Relaxed structures from a DFT study of Cu substituting for Ru at the coincidence interface of RuAl(110) with Si-terminated 3C-SiC(111)

They can include metastable forms and reference structures, such as a clean host or a free molecule. Learned potentials proposed many of the starting structures, and made any amorphous part.

A slab (Al78C80CuRu77Si80, net moment 10.3 μB), relaxed in r2SCAN with the first 66 atoms held:
316
Lattice="-8.9482 8.4365 0 -5.9655 -12.6547 0 0 0 33.66" pbc="T T F"
Si -3.815 -3.89 14.043
Si -0.074 -0.059 14.044
Si -10.504 2.497 14.022
Si -5.266 -9.76 14.102
Si -7.515 -7.658 14.121
Si -4.512 -6.818 14.068
Si -9.772 -5.571 14.098
Si -6.78 -4.674 14.054
Si -11.979 -3.455 14.092
Si -9.026 -2.583 14.074
Si -6.049 -1.75 14.074
Si -3.044 -0.958 14.117
Si -11.249 -0.465 14.066
Si -8.294 0.38 14.081
Si -5.274 1.254 14.079
Si -2.323 2.077 14.072
Si -7.533 3.328 14.097
Si -4.564 4.195 14.066
Si -9.776 5.386 14.07
Si -6.815 6.277 14.053
C -4.012 -8.504 14.644
C -8.513 -4.281 14.636
C -10.742 -2.168 14.622
C -6.299 4.602 14.642
C -7.003 -9.369 14.675
C -9.242 -7.257 14.709
C -3.278 -5.556 14.661
C -11.516 -5.171 14.701
C -5.529 -3.414 14.696
C -2.553 -2.675 14.686
C -7.768 -1.312 14.749
C -4.812 -0.457 14.726
C -10.011 0.809 14.672
C -7.011 1.589 14.706
C -4.04 2.533 14.726
C -9.258 3.713 14.658
C -8.579 6.693 14.696
C -6.235 -6.356 14.803
C -13.73 -3.068 14.751
C -1.851 0.372 14.762
Ru -6.372 -0.106 16.366
Ru -6.388 -4.475 16.504
Ru -9.369 -4.341 16.546
Ru -3.488 -0.151 16.487
Ru -0.463 -0.214 16.475
Ru -9.481 -8.559 16.567
Ru -6.478 -8.618 16.611
Ru -12.351 -4.352 16.628
Ru -3.326 -4.41 16.563
Ru -9.439 -0.077 16.608
Al -11.008 1.851 16.601
Al -7.975 -6.51 16.725
Al -10.937 -6.439 16.668
Al -4.968 -2.362 16.663
Al -13.923 -2.303 16.742
Al -2.024 -2.256 16.685
Al -10.909 -2.214 16.676
Al -7.884 -2.237 16.699
Ru -12.575 -0.149 16.739
Al -7.847 1.945 16.654
Al -4.851 2.02 16.721
Ru -6.439 4.141 16.685
Al -7.944 6.161 16.658
Al -7.885 -10.7 16.758
Al -4.991 -6.472 16.762
Ru -9.382 3.953 16.754
Si -5.338 -9.702 6.505
Si -7.564 -7.612 6.519
Si -4.591 -6.765 6.51
Si -9.779 -5.511 6.52
Si -6.808 -4.667 6.521
Si -3.834 -3.812 6.505
Si -9.023 -2.555 6.514
Si -6.063 -1.706 6.512
Si -3.094 -0.866 6.515
Si -11.295 -0.42 6.507
Si -0.131 -0.043 6.513
Si -8.303 0.4 6.506
Si -5.321 1.242 6.515
Si -2.344 2.081 6.516
Si -10.543 2.508 6.501
Si -7.565 3.345 6.508
Si -4.574 4.193 6.519
Si -9.809 5.456 6.513
Si -6.838 6.286 6.514
Si -12.04 -3.395 6.852
C -7.061 -9.308 7.13
C -4.078 -8.464 7.121
C -9.297 -7.198 7.138
C -6.317 -6.359 7.139
C -3.332 -5.513 7.108
C -11.534 -5.098 7.105
C -8.546 -4.247 7.134
C -5.565 -3.402 7.125
C -13.781 -2.981 7.093
C -2.586 -2.558 7.128
C -10.78 -2.133 7.096
C -7.798 -1.292 7.132
C -4.82 -0.448 7.136
C -1.841 0.391 7.14
C -10.038 0.814 7.123
C -7.056 1.657 7.126
C -4.071 2.502 7.135
C -9.296 3.765 7.12
C -6.311 4.609 7.123
C -8.556 6.716 7.133
Si -7.054 -9.307 9.033
Si -4.072 -8.467 9.028
Si -9.287 -7.205 9.039
Si -6.307 -6.364 9.038
Si -3.326 -5.52 9.012
Si -8.535 -4.254 9.041
Si -5.557 -3.409 9.026
Si -2.583 -2.568 9.027
Si -7.787 -1.298 9.032
Si -4.814 -0.454 9.035
Si -1.84 0.384 9.039
Si -10.035 0.813 9.023
Si -7.051 1.653 9.026
Si -4.067 2.498 9.037
Si -9.293 3.757 9.021
Si -6.312 4.599 9.026
Si -8.555 6.704 9.037
Si -11.528 -5.102 9.067
Si -13.776 -2.983 9.06
Si -10.773 -2.138 9.063
C -6.555 -11.005 9.649
C -11.028 -6.79 9.648
C -5.056 -5.105 9.639
C -13.27 -4.681 9.648
C -2.078 -4.262 9.636
C -12.514 -1.73 9.646
C -9.524 -0.883 9.638
C -11.771 1.224 9.634
C -8.784 2.065 9.641
C -5.801 2.912 9.646
C -8.043 5.013 9.647
C -8.781 -8.895 9.661
C -5.801 -8.06 9.658
C -8.041 -5.947 9.662
C -10.274 -3.838 9.66
C -7.288 -2.992 9.652
C -4.313 -2.146 9.654
C -1.337 -1.307 9.659
C -6.545 -0.036 9.657
C -3.565 0.803 9.664
Si -5.048 -5.112 11.533
Si -2.075 -4.269 11.533
Si -9.524 -0.886 11.546
Si -11.764 1.212 11.535
Si -8.776 2.057 11.541
Si -5.797 2.916 11.546
Si -8.044 5.001 11.55
Si -6.545 -11.003 11.556
Si -8.778 -8.89 11.566
Si -5.79 -8.067 11.565
Si -11.029 -6.794 11.555
Si -8.032 -5.955 11.564
Si -13.264 -4.684 11.553
Si -10.27 -3.843 11.575
Si -7.284 -2.996 11.551
Si -4.31 -2.156 11.552
Si -12.502 -1.735 11.561
Si -1.335 -1.32 11.559
Si -6.543 -0.034 11.559
Si -3.561 0.8 11.565
C -3.81 -3.849 12.146
C -11.251 -0.473 12.144
C -10.515 2.471 12.134
C -5.283 -9.77 12.176
C -7.514 -7.635 12.196
C -4.548 -6.798 12.164
C -9.774 -5.544 12.182
C -6.776 -4.696 12.16
C -12.014 -3.436 12.172
C -9.008 -2.576 12.166
C -6.039 -1.73 12.176
C -3.068 -0.898 12.201
C -0.092 -0.046 12.161
C -8.276 0.367 12.167
C -5.286 1.23 12.178
C -2.311 2.06 12.175
C -7.527 3.307 12.17
C -4.55 4.177 12.154
C -9.775 5.423 12.16
C -6.809 6.278 12.155
Ru -6.447 -10.723 18.744
Al -7.958 -8.584 18.704
Ru -12.399 -6.478 18.74
Ru -3.459 -6.51 18.741
Ru -9.442 -6.445 18.729
Al -13.895 -4.378 18.742
Al -7.914 -4.359 18.678
Al -4.935 -4.38 18.678
Ru -9.408 -2.261 18.697
Ru -6.422 -2.257 18.673
Ru -12.409 -2.235 18.724
Ru -3.475 -2.239 18.697
Al -10.872 -0.157 18.746
Al -4.964 -0.155 18.697
Al -1.943 -0.174 18.727
Al -7.912 -0.148 18.705
Ru -3.438 1.926 18.742
Ru -9.438 1.998 18.668
Ru -6.419 1.953 18.694
Al -4.901 4.068 18.749
Ru -9.421 6.146 18.678
Al -5.021 -8.596 18.827
Ru -6.462 -6.478 18.765
Al -10.941 -4.346 18.76
Al -10.988 4.076 18.792
Al -7.885 4.071 18.831
Ru -9.41 -8.589 20.84
Al -7.944 -6.468 20.846
Ru -9.416 -4.358 20.834
Ru -6.437 -4.36 20.813
Ru -3.488 -4.372 20.842
Al -13.898 -2.261 20.847
Al -10.909 -2.254 20.831
Al -7.922 -2.253 20.817
Al -4.955 -2.254 20.828
Al -1.976 -2.269 20.814
Ru -3.458 -0.161 20.832
Ru -0.471 -0.168 20.834
Ru -9.411 -0.141 20.824
Ru -6.439 -0.148 20.818
Al -10.908 1.96 20.834
Al -7.934 1.963 20.815
Al -4.948 1.952 20.84
Ru -9.432 4.065 20.85
Al -7.924 6.164 20.84
Al -7.929 -10.717 20.857
Ru -6.475 -8.596 20.868
Al -10.919 -6.474 20.854
Al -4.956 -6.488 20.858
Ru -12.411 -4.371 20.851
Ru -12.401 -0.149 20.86
Ru -6.417 4.059 20.857
Ru -9.411 -6.475 22.948
Al -10.912 -4.369 22.95
Al -7.927 -4.363 22.939
Ru -9.421 -2.256 22.947
Al -7.929 -0.151 22.935
Al -4.948 -0.155 22.938
Al -1.969 -0.153 22.942
Al -10.906 -0.15 22.941
Ru -6.441 1.951 22.95
Al -10.922 4.057 22.944
Al -7.925 4.068 22.948
Ru -9.443 6.169 22.935
Ru -6.436 -10.702 22.959
Al -7.941 -8.595 22.97
Al -4.957 -8.588 22.951
Ru -12.406 -6.478 22.979
Ru -6.449 -6.479 22.969
Ru -3.46 -6.481 22.962
Al -13.899 -4.377 22.955
Al -4.962 -4.373 22.951
Ru -12.404 -2.258 22.954
Ru -6.439 -2.259 22.952
Ru -3.458 -2.267 22.956
Ru -9.418 1.955 22.951
Ru -3.464 1.952 22.954
Al -4.943 4.07 22.959
Al -10.87 -6.478 25.015
Ru -9.423 -4.36 25.038
Ru -6.444 -4.37 25.044
Ru -3.456 -4.372 25.039
Ru -12.409 -0.152 25.038
Ru -9.422 -0.154 25.038
Ru -6.438 -0.154 25.034
Ru -3.457 -0.157 25.04
Ru -0.477 -0.147 25.039
Ru -9.421 4.055 25.037
Al -7.98 6.174 25.008
Al -7.935 -10.699 25.053
Ru -9.429 -8.597 25.05
Ru -6.444 -8.588 25.052
Al -7.947 -6.478 25.082
Al -4.958 -6.478 25.074
Ru -12.407 -4.381 25.084
Al -13.903 -2.259 25.064
Al -10.912 -2.259 25.061
Al -7.93 -2.26 25.059
Al -4.946 -2.266 25.068
Al -1.956 -2.265 25.072
Al -10.914 1.955 25.061
Al -7.929 1.953 25.06
Al -4.946 1.951 25.059
Ru -6.441 4.078 25.085
Al -7.95 -8.567 27.134
Al -4.958 -8.572 27.132
Cu -12.409 -6.478 27.065
Al -7.947 -4.371 27.13
Al -4.948 -4.372 27.124
Al -13.93 -4.332 27.131
Al -10.893 -4.329 27.13
Al -10.918 -0.15 27.125
Al -7.925 -0.158 27.124
Al -4.94 -0.169 27.126
Al -1.952 -0.172 27.125
Al -7.956 4.025 27.128
Al -4.923 4.029 27.136
Al -10.901 4.067 27.123
Ru -9.357 6.172 27.148
Ru -6.46 -10.68 27.155
Ru -9.495 -6.474 27.156
Ru -6.456 -6.469 27.168
Ru -3.455 -6.477 27.152
Ru -6.441 -2.267 27.153
Ru -3.443 -2.271 27.161
Ru -12.415 -2.246 27.153
Ru -9.419 -2.249 27.157
Ru -9.425 1.943 27.153
Ru -6.433 1.938 27.152
Ru -3.441 1.94 27.155

A slab (Al78C80CuRu77Si80, net moment 12.5 μB), relaxed in r2SCAN with the first 66 atoms held:
316
Lattice="-8.9482 8.4365 0 -5.9655 -12.6547 0 0 0 33.66" pbc="T T F"
Si -3.815 -3.89 14.043
Si -0.074 -0.059 14.044
Si -10.504 2.497 14.022
Si -5.266 -9.76 14.102
Si -7.515 -7.658 14.121
Si -4.512 -6.818 14.068
Si -9.772 -5.571 14.098
Si -6.78 -4.674 14.054
Si -11.979 -3.455 14.092
Si -9.026 -2.583 14.074
Si -6.049 -1.75 14.074
Si -3.044 -0.958 14.117
Si -11.249 -0.465 14.066
Si -8.294 0.38 14.081
Si -5.274 1.254 14.079
Si -2.323 2.077 14.072
Si -7.533 3.328 14.097
Si -4.564 4.195 14.066
Si -9.776 5.386 14.07
Si -6.815 6.277 14.053
C -4.012 -8.504 14.644
C -8.513 -4.281 14.636
C -10.742 -2.168 14.622
C -6.299 4.602 14.642
C -7.003 -9.369 14.675
C -9.242 -7.257 14.709
C -3.278 -5.556 14.661
C -11.516 -5.171 14.701
C -5.529 -3.414 14.696
C -2.553 -2.675 14.686
C -7.768 -1.312 14.749
C -4.812 -0.457 14.726
C -10.011 0.809 14.672
C -7.011 1.589 14.706
C -4.04 2.533 14.726
C -9.258 3.713 14.658
C -8.579 6.693 14.696
C -6.235 -6.356 14.803
C -13.73 -3.068 14.751
C -1.851 0.372 14.762
Ru -6.372 -0.106 16.366
Ru -6.388 -4.475 16.504
Ru -9.369 -4.341 16.546
Ru -3.488 -0.151 16.487
Ru -0.463 -0.214 16.475
Ru -9.481 -8.559 16.567
Ru -6.478 -8.618 16.611
Ru -12.351 -4.352 16.628
Ru -3.326 -4.41 16.563
Ru -9.439 -0.077 16.608
Al -11.008 1.851 16.601
Al -7.975 -6.51 16.725
Al -10.937 -6.439 16.668
Al -4.968 -2.362 16.663
Al -13.923 -2.303 16.742
Al -2.024 -2.256 16.685
Al -10.909 -2.214 16.676
Al -7.884 -2.237 16.699
Ru -12.575 -0.149 16.739
Al -7.847 1.945 16.654
Al -4.851 2.02 16.721
Ru -6.439 4.141 16.685
Al -7.944 6.161 16.658
Al -7.885 -10.7 16.758
Al -4.991 -6.472 16.762
Ru -9.382 3.953 16.754
Si -5.339 -9.701 6.505
Si -7.564 -7.611 6.519
Si -4.592 -6.765 6.51
Si -9.779 -5.51 6.52
Si -6.808 -4.666 6.521
Si -3.834 -3.812 6.505
Si -9.023 -2.555 6.514
Si -6.063 -1.706 6.511
Si -3.094 -0.865 6.515
Si -11.295 -0.419 6.507
Si -0.131 -0.042 6.513
Si -8.303 0.4 6.506
Si -5.321 1.243 6.515
Si -2.344 2.082 6.515
Si -10.543 2.509 6.501
Si -7.565 3.346 6.508
Si -4.574 4.193 6.519
Si -9.81 5.456 6.513
Si -6.839 6.286 6.514
Si -12.04 -3.395 6.851
C -7.062 -9.308 7.13
C -4.079 -8.464 7.121
C -9.297 -7.197 7.139
C -6.317 -6.358 7.139
C -3.332 -5.513 7.108
C -11.534 -5.098 7.105
C -8.546 -4.247 7.134
C -5.566 -3.402 7.125
C -13.781 -2.98 7.093
C -2.586 -2.557 7.128
C -10.78 -2.133 7.095
C -7.798 -1.291 7.132
C -4.82 -0.448 7.136
C -1.842 0.392 7.14
C -10.038 0.814 7.122
C -7.056 1.657 7.126
C -4.071 2.503 7.135
C -9.296 3.766 7.12
C -6.311 4.609 7.123
C -8.556 6.716 7.133
Si -7.055 -9.307 9.033
Si -4.072 -8.466 9.028
Si -9.287 -7.205 9.039
Si -6.307 -6.364 9.038
Si -3.326 -5.519 9.012
Si -8.535 -4.254 9.041
Si -5.557 -3.409 9.026
Si -2.583 -2.567 9.027
Si -7.788 -1.297 9.032
Si -4.815 -0.453 9.035
Si -1.84 0.384 9.039
Si -10.035 0.814 9.023
Si -7.051 1.654 9.026
Si -4.067 2.498 9.037
Si -9.293 3.757 9.021
Si -6.312 4.6 9.026
Si -8.555 6.705 9.037
Si -11.528 -5.101 9.067
Si -13.776 -2.983 9.06
Si -10.773 -2.138 9.063
C -6.555 -11.005 9.649
C -11.028 -6.79 9.648
C -5.056 -5.104 9.639
C -13.27 -4.681 9.648
C -2.078 -4.262 9.636
C -12.514 -1.73 9.646
C -9.524 -0.882 9.638
C -11.771 1.224 9.634
C -8.784 2.065 9.641
C -5.801 2.913 9.646
C -8.043 5.014 9.647
C -8.781 -8.895 9.661
C -5.802 -8.059 9.658
C -8.041 -5.947 9.662
C -10.274 -3.838 9.66
C -7.288 -2.992 9.652
C -4.313 -2.146 9.654
C -1.337 -1.307 9.659
C -6.545 -0.036 9.657
C -3.565 0.803 9.664
Si -5.049 -5.112 11.533
Si -2.075 -4.268 11.533
Si -9.524 -0.885 11.546
Si -11.764 1.213 11.535
Si -8.776 2.058 11.541
Si -5.797 2.916 11.546
Si -8.044 5.002 11.55
Si -6.545 -11.003 11.556
Si -8.778 -8.89 11.566
Si -5.79 -8.066 11.565
Si -11.029 -6.793 11.555
Si -8.032 -5.955 11.564
Si -13.264 -4.684 11.553
Si -10.27 -3.842 11.575
Si -7.284 -2.996 11.551
Si -4.31 -2.156 11.552
Si -12.502 -1.734 11.561
Si -1.335 -1.32 11.559
Si -6.543 -0.034 11.559
Si -3.561 0.801 11.565
C -3.81 -3.849 12.146
C -11.251 -0.473 12.144
C -10.515 2.472 12.134
C -5.283 -9.769 12.176
C -7.514 -7.635 12.196
C -4.548 -6.798 12.164
C -9.774 -5.544 12.182
C -6.776 -4.695 12.159
C -12.014 -3.436 12.172
C -9.008 -2.576 12.166
C -6.039 -1.73 12.176
C -3.068 -0.897 12.201
C -0.092 -0.045 12.161
C -8.276 0.367 12.167
C -5.287 1.23 12.178
C -2.311 2.061 12.175
C -7.527 3.307 12.17
C -4.55 4.178 12.154
C -9.775 5.424 12.16
C -6.809 6.278 12.155
Ru -6.447 -10.721 18.744
Al -7.955 -8.583 18.705
Ru -12.399 -6.473 18.741
Ru -3.459 -6.503 18.742
Ru -9.441 -6.444 18.73
Al -13.897 -4.374 18.746
Al -7.912 -4.36 18.68
Al -4.938 -4.378 18.682
Ru -9.408 -2.261 18.695
Ru -6.422 -2.261 18.673
Ru -12.409 -2.234 18.727
Ru -3.475 -2.236 18.697
Al -10.866 -0.154 18.737
Al -4.964 -0.154 18.696
Al -1.942 -0.171 18.733
Al -7.913 -0.147 18.703
Ru -3.438 1.928 18.743
Ru -9.436 2.005 18.665
Ru -6.42 1.953 18.696
Al -4.907 4.07 18.741
Ru -9.422 6.154 18.679
Al -5.024 -8.593 18.822
Ru -6.464 -6.477 18.765
Al -10.94 -4.345 18.76
Al -10.989 4.082 18.793
Al -7.884 4.077 18.832
Ru -9.422 -8.587 20.823
Ru -9.415 -4.357 20.835
Ru -6.44 -4.361 20.819
Ru -3.485 -4.367 20.843
Al -10.906 -2.255 20.831
Al -7.924 -2.254 20.814
Al -4.957 -2.255 20.823
Al -1.97 -2.262 20.82
Ru -3.46 -0.159 20.836
Ru -0.472 -0.161 20.841
Ru -12.389 -0.144 20.835
Ru -9.412 -0.138 20.826
Ru -6.44 -0.147 20.814
Al -10.907 1.967 20.832
Al -7.936 1.966 20.814
Al -4.944 1.952 20.843
Ru -9.431 4.069 20.849
Al -7.931 6.171 20.832
Al -7.926 -10.71 20.864
Ru -6.472 -8.594 20.868
Al -10.914 -6.47 20.851
Al -7.944 -6.471 20.859
Al -4.959 -6.486 20.86
Ru -12.411 -4.37 20.854
Al -13.902 -2.255 20.852
Ru -6.416 4.063 20.861
Al -7.976 -8.587 22.927
Al -4.917 -8.585 22.906
Al -10.908 -4.364 22.947
Al -7.925 -4.371 22.944
Ru -9.418 -2.254 22.948
Ru -6.443 -2.257 22.942
Ru -3.461 -2.261 22.949
Al -10.917 -0.147 22.945
Al -7.928 -0.146 22.937
Al -4.953 -0.149 22.94
Al -1.966 -0.146 22.949
Ru -9.422 1.96 22.948
Ru -6.44 1.961 22.948
Al -10.92 4.067 22.945
Al -7.931 4.069 22.945
Ru -9.426 6.176 22.945
Ru -6.438 -10.667 22.991
Ru -12.408 -6.475 22.961
Ru -9.424 -6.471 22.963
Ru -6.446 -6.509 22.988
Ru -3.459 -6.473 22.956
Al -13.904 -4.364 22.957
Al -4.965 -4.376 22.951
Ru -12.406 -2.26 22.954
Ru -3.457 1.956 22.96
Al -4.931 4.071 22.96
Ru -12.397 -4.384 25.048
Ru -6.443 -4.378 25.047
Ru -9.427 -4.347 25.048
Ru -3.449 -4.348 25.046
Al -7.921 -2.256 25.049
Al -4.966 -2.265 25.049
Ru -3.47 -0.169 25.048
Ru -12.446 -0.147 25.043
Ru -9.422 -0.15 25.036
Ru -6.445 -0.147 25.042
Ru -0.478 -0.137 25.049
Al -7.931 1.96 25.046
Ru -9.42 4.067 25.044
Ru -6.442 4.071 25.042
Al -7.968 -10.728 25.066
Ru -9.386 -8.587 25.055
Cu -6.439 -8.585 25.055
Al -10.905 -6.483 25.065
Al -7.965 -6.445 25.069
Al -4.919 -6.442 25.061
Al -13.862 -2.29 25.066
Al -1.955 -2.252 25.051
Al -10.921 -2.25 25.055
Al -10.919 1.959 25.05
Al -4.947 1.961 25.055
Al -7.944 6.18 25.055
Ru -6.442 -10.619 27.097
Ru -6.436 -6.547 27.099
Al -10.913 -4.368 27.14
Al -7.912 -4.406 27.138
Al -4.959 -4.399 27.133
Al -13.918 -4.327 27.135
Ru -9.4 -2.276 27.146
Ru -3.462 -2.256 27.139
Al -10.9 -0.158 27.118
Al -7.937 -0.154 27.121
Al -4.957 -0.148 27.133
Al -1.958 -0.115 27.136
Ru -9.416 1.966 27.145
Ru -6.453 1.954 27.15
Al -10.911 4.074 27.13
Al -7.931 4.076 27.123
Al -4.965 4.078 27.127
Al -7.983 -8.583 27.193
Al -4.895 -8.585 27.186
Ru -12.431 -6.459 27.15
Ru -9.444 -6.477 27.163
Ru -3.43 -6.479 27.151
Ru -12.383 -2.257 27.157
Ru -6.439 -2.262 27.159
Ru -3.485 1.964 27.159
Ru -9.428 6.185 27.16
